Relaxed crystal structures

CaV3O6 (P42/nmc), relaxed in r2SCAN:
{"group": "P4_2/nmc", "origin": 2, "cell": {"a": 7.406, "c": 7.504}, "sites": [["Ca", "4d", 0.25, 0.25, 0.2232], ["V", "2a", 0.75, 0.25, 0.75], ["V", "2b", 0.75, 0.25, 0.25], ["V", "8e", 0, 0, 0], ["O", "8f", 0.0623, 0.9377, 0.25], ["O", "8g", 0.25, 0.0561, 0.9656], ["O", "8g", 0.25, 0.5574, 0.5839]]}

La3V2O7 (C2/m), relaxed in r2SCAN:
{"group": "C2/m", "cell": {"a": 5.62, "b": 20.292, "c": 5.526, "beta": 90.65}, "sites": [["La", "4i", 0.2484, 0, 0.2472], ["La", "8j", 0.2354, 0.181, 0.259], ["V", "8j", 0.2444, 0.4017, 0.2459], ["O", "4g", 0, 0.0892, 0], ["O", "4g", 0, 0.3821, 0], ["O", "4h", 0, 0.0819, 0.5], ["O", "4h", 0, 0.3932, 0.5], ["O", "4i", 0.3272, 0, 0.7776], ["O", "8j", 0.1957, 0.2041, 0.7349]]}

Al2VO4 (Imma), relaxed in r2SCAN:
{"group": "Imma", "cell": {"a": 5.859, "b": 5.559, "c": 8.213}, "sites": [["Al", "4e", 0, 0.25, 0.1144], ["Al", "4d", 0.25, 0.25, 0.75], ["V", "4b", 0, 0, 0.5], ["O", "8h", 0, 0.9862, 0.2456], ["O", "8i", 0.2377, 0.25, 0.9801]]}

ScV2O4 (Fd-3m), relaxed in r2SCAN:
{"group": "Fd-3m", "origin": 2, "cell": {"a": 8.575}, "sites": [["Sc", "8a", 0.125, 0.125, 0.125], ["V", "16d", 0.5, 0.5, 0.5], ["O", "32e", 0.2585, 0.2585, 0.2585]]}

Al2VO4 (Imma), relaxed in r2SCAN:
{"group": "Imma", "cell": {"a": 5.625, "b": 5.876, "c": 8.298}, "sites": [["Al", "4a", 0, 0, 0], ["Al", "4c", 0.25, 0.25, 0.25], ["V", "4e", 0, 0.25, 0.6478], ["O", "8h", 0, 0.0368, 0.2291], ["O", "8i", 0.2266, 0.25, 0.0167]]}

TiV2O4 (Fd-3m), relaxed in r2SCAN:
{"group": "Fd-3m", "origin": 2, "cell": {"a": 8.47}, "sites": [["Ti", "8a", 0.125, 0.125, 0.125], ["V", "16d", 0.5, 0.5, 0.5], ["O", "32e", 0.2512, 0.2512, 0.2512]]}

Ti2VO4 (Imma), relaxed in r2SCAN:
{"group": "Imma", "cell": {"a": 5.971, "b": 6.096, "c": 8.451}, "sites": [["Ti", "4e", 0, 0.25, 0.1259], ["Ti", "4d", 0.25, 0.25, 0.75], ["V", "4b", 0, 0, 0.5], ["O", "8h", 0, 0.9938, 0.2503], ["O", "8i", 0.2546, 0.25, 0.9984]]}

Nb2VO6 (P42/mnm), relaxed in r2SCAN:
{"group": "P4_2/mnm", "cell": {"a": 4.769, "c": 9.05}, "sites": [["V", "2a", 0, 0, 0], ["Nb", "4e", 0, 0, 0.3299], ["O", "4f", 0.3086, 0.3086, 0], ["O", "8j", 0.2977, 0.2977, 0.3287]]}

Ta7V3O20 (Cmmm), relaxed in r2SCAN:
{"group": "Cmmm", "cell": {"a": 6.734, "b": 6.773, "c": 15.167}, "sites": [["V", "2a", 0, 0, 0], ["V", "4l", 0, 0.5, 0.3002], ["Ta", "4k", 0, 0, 0.1978], ["Ta", "4k", 0, 0, 0.3984], ["Ta", "4l", 0, 0.5, 0.1017], ["Ta", "2c", 0.5, 0, 0.5], ["O", "4g", 0.3109, 0, 0], ["O", "8o", 0.2962, 0, 0.1955], ["O", "8o", 0.2956, 0, 0.4058], ["O", "8n", 0, 0.2044, 0.1044], ["O", "8n", 0, 0.192, 0.2988], ["O", "4j", 0, 0.2055, 0.5]]}
